Relaxed crystal structures

Ba12Lu22AgScO48 (Pm), relaxed in r2SCAN:
{"group": "Pm", "cell": {"a": 11.058, "b": 10.087, "c": 11.239, "beta": 90.27}, "sites": [["Ag", "1a", 1.0015, 0, -0.0045], ["Ba", "1a", 0.2326, 0, 0.8271], ["Ba", "1a", 0.4647, 0, 0.325], ["Ba", "1b", 0.7346, 0.5, 0.8282], ["Ba", "1b", 0.9592, 0.5, 0.3269], ["Ba", "2c", 0.2345, 0.3345, 0.825], ["Ba", "2c", 0.4587, 0.3323, 0.3273], ["Ba", "2c", 0.7421, 0.165, 0.8292], ["Ba", "2c", 0.959, 0.1674, 0.3229], ["Lu", "1a", 0.7173, 0, 0.5085], ["Lu", "1a", 0.7207, 0, 0.1422], ["Sc", "1a", 0.9911, 0, 0.643], ["Lu", "1b", 0.2112, 0.5, 0.146], ["Lu", "1b", 0.2123, 0.5, 0.5063], ["Lu", "1b", 0.4814, 0.5, 0.007], ["Lu", "1b", 0.4824, 0.5, 0.6475], ["Lu", "2c", 0.213, 0.1663, 0.5058], ["Lu", "2c", 0.2162, 0.17, 0.1431], ["Lu", "2c", 0.484, 0.166, 0.0052], ["Lu", "2c", 0.4836, 0.1658, 0.6481], ["Lu", "2c", 0.711, 0.3334, 0.1486], ["Lu", "2c", 0.713, 0.3334, 0.5081], ["Lu", "2c", 0.9789, 0.332, 0.0078], ["Lu", "2c", 0.9816, 0.3313, 0.6463], ["O", "1a", 0.0817, 0, 0.16], ["O", "1a", 0.0824, 0, 0.4778], ["O", "1a", 0.3473, 0, 0.075], ["O", "1a", 0.3475, 0, 0.5761], ["O", "1a", 0.61, 0, 0.6796], ["O", "1a", 0.6103, 0, 0.9737], ["O", "1a", 0.7821, 0, 0.326], ["O", "1a", 0.9326, 0, 0.8271], ["O", "1b", 0.1057, 0.5, 0.9762], ["O", "1b", 0.1073, 0.5, 0.6767], ["O", "1b", 0.2808, 0.5, 0.3267], ["O", "1b", 0.4134, 0.5, 0.8263], ["O", "1b", 0.5824, 0.5, 0.18], ["O", "1b", 0.5874, 0.5, 0.4763], ["O", "1b", 0.8458, 0.5, 0.0781], ["O", "1b", 0.8478, 0.5, 0.5772], ["O", "2c", 0.0872, 0.3325, 0.475], ["O", "2c", 0.0878, 0.3323, 0.1781], ["O", "2c", 0.1051, 0.1608, 0.6752], ["O", "2c", 0.1155, 0.1785, 0.9703], ["O", "2c", 0.2772, 0.1629, 0.3248], ["O", "2c", 0.3468, 0.3323, 0.0773], ["O", "2c", 0.3472, 0.3325, 0.5758], ["O", "2c", 0.4129, 0.1666, 0.8261], ["O", "2c", 0.587, 0.1646, 0.1777], ["O", "2c", 0.589, 0.1664, 0.4766], ["O", "2c", 0.6063, 0.334, 0.9752], ["O", "2c", 0.6084, 0.3331, 0.6798], ["O", "2c", 0.7815, 0.3333, 0.3293], ["O", "2c", 0.8397, 0.181, 0.08], ["O", "2c", 0.8502, 0.1631, 0.5804], ["O", "2c", 0.9146, 0.3334, 0.8259]]}

Ba11SrLu23AgO48 (Pm), relaxed in r2SCAN:
{"group": "Pm", "cell": {"a": 11.059, "b": 10.085, "c": 11.226, "beta": 90.28}, "sites": [["Ag", "1a", -0.0003, 0, -0.0001], ["Ba", "1a", 0.2329, 0, 0.8283], ["Ba", "1a", 0.4626, 0, 0.324], ["Sr", "1b", 0.7355, 0.5, 0.828], ["Ba", "1b", 0.9596, 0.5, 0.3266], ["Ba", "2c", 0.2358, 0.3345, 0.8255], ["Ba", "2c", 0.4593, 0.3329, 0.3272], ["Ba", "2c", 0.7385, 0.1666, 0.8303], ["Ba", "2c", 0.9589, 0.1679, 0.3225], ["Lu", "1a", 0.7137, 0, 0.5067], ["Lu", "1a", 0.7204, 0, 0.1421], ["Lu", "1a", 0.9845, 0, 0.6449], ["Lu", "1b", 0.2112, 0.5, 0.1451], ["Lu", "1b", 0.2129, 0.5, 0.5063], ["Lu", "1b", 0.4837, 0.5, 0.0053], ["Lu", "1b", 0.4846, 0.5, 0.6488], ["Lu", "2c", 0.2134, 0.1674, 0.5062], ["Lu", "2c", 0.2156, 0.1705, 0.1429], ["Lu", "2c", 0.484, 0.1669, 0.0056], ["Lu", "2c", 0.4836, 0.1666, 0.6483], ["Lu", "2c", 0.7117, 0.3341, 0.1481], ["Lu", "2c", 0.7135, 0.3339, 0.5087], ["Lu", "2c", 0.9775, 0.3327, 0.0059], ["Lu", "2c", 0.9809, 0.3343, 0.6478], ["O", "1a", 0.083, 0, 0.1627], ["O", "1a", 0.0858, 0, 0.4756], ["O", "1a", 0.3475, 0, 0.0745], ["O", "1a", 0.3481, 0, 0.5769], ["O", "1a", 0.6092, 0, 0.679], ["O", "1a", 0.6092, 0, 0.9747], ["O", "1a", 0.7818, 0, 0.3259], ["O", "1a", 0.9295, 0, 0.8341], ["O", "1b", 0.1047, 0.5, 0.975], ["O", "1b", 0.1071, 0.5, 0.6778], ["O", "1b", 0.2802, 0.5, 0.3263], ["O", "1b", 0.4131, 0.5, 0.8263], ["O", "1b", 0.5827, 0.5, 0.1794], ["O", "1b", 0.5875, 0.5, 0.4766], ["O", "1b", 0.8456, 0.5, 0.0777], ["O", "1b", 0.848, 0.5, 0.5766], ["O", "2c", 0.0868, 0.3333, 0.4752], ["O", "2c", 0.0874, 0.3328, 0.177], ["O", "2c", 0.1076, 0.1676, 0.6772], ["O", "2c", 0.1142, 0.1786, 0.9699], ["O", "2c", 0.2779, 0.1642, 0.3246], ["O", "2c", 0.3474, 0.332, 0.0765], ["O", "2c", 0.3483, 0.3326, 0.5759], ["O", "2c", 0.4138, 0.1666, 0.8264], ["O", "2c", 0.5871, 0.1657, 0.1773], ["O", "2c", 0.5881, 0.1675, 0.4768], ["O", "2c", 0.6092, 0.3363, 0.9722], ["O", "2c", 0.6112, 0.3356, 0.6828], ["O", "2c", 0.7812, 0.3336, 0.3293], ["O", "2c", 0.84, 0.1806, 0.0809], ["O", "2c", 0.848, 0.1646, 0.5797], ["O", "2c", 0.9054, 0.3395, 0.8256]]}
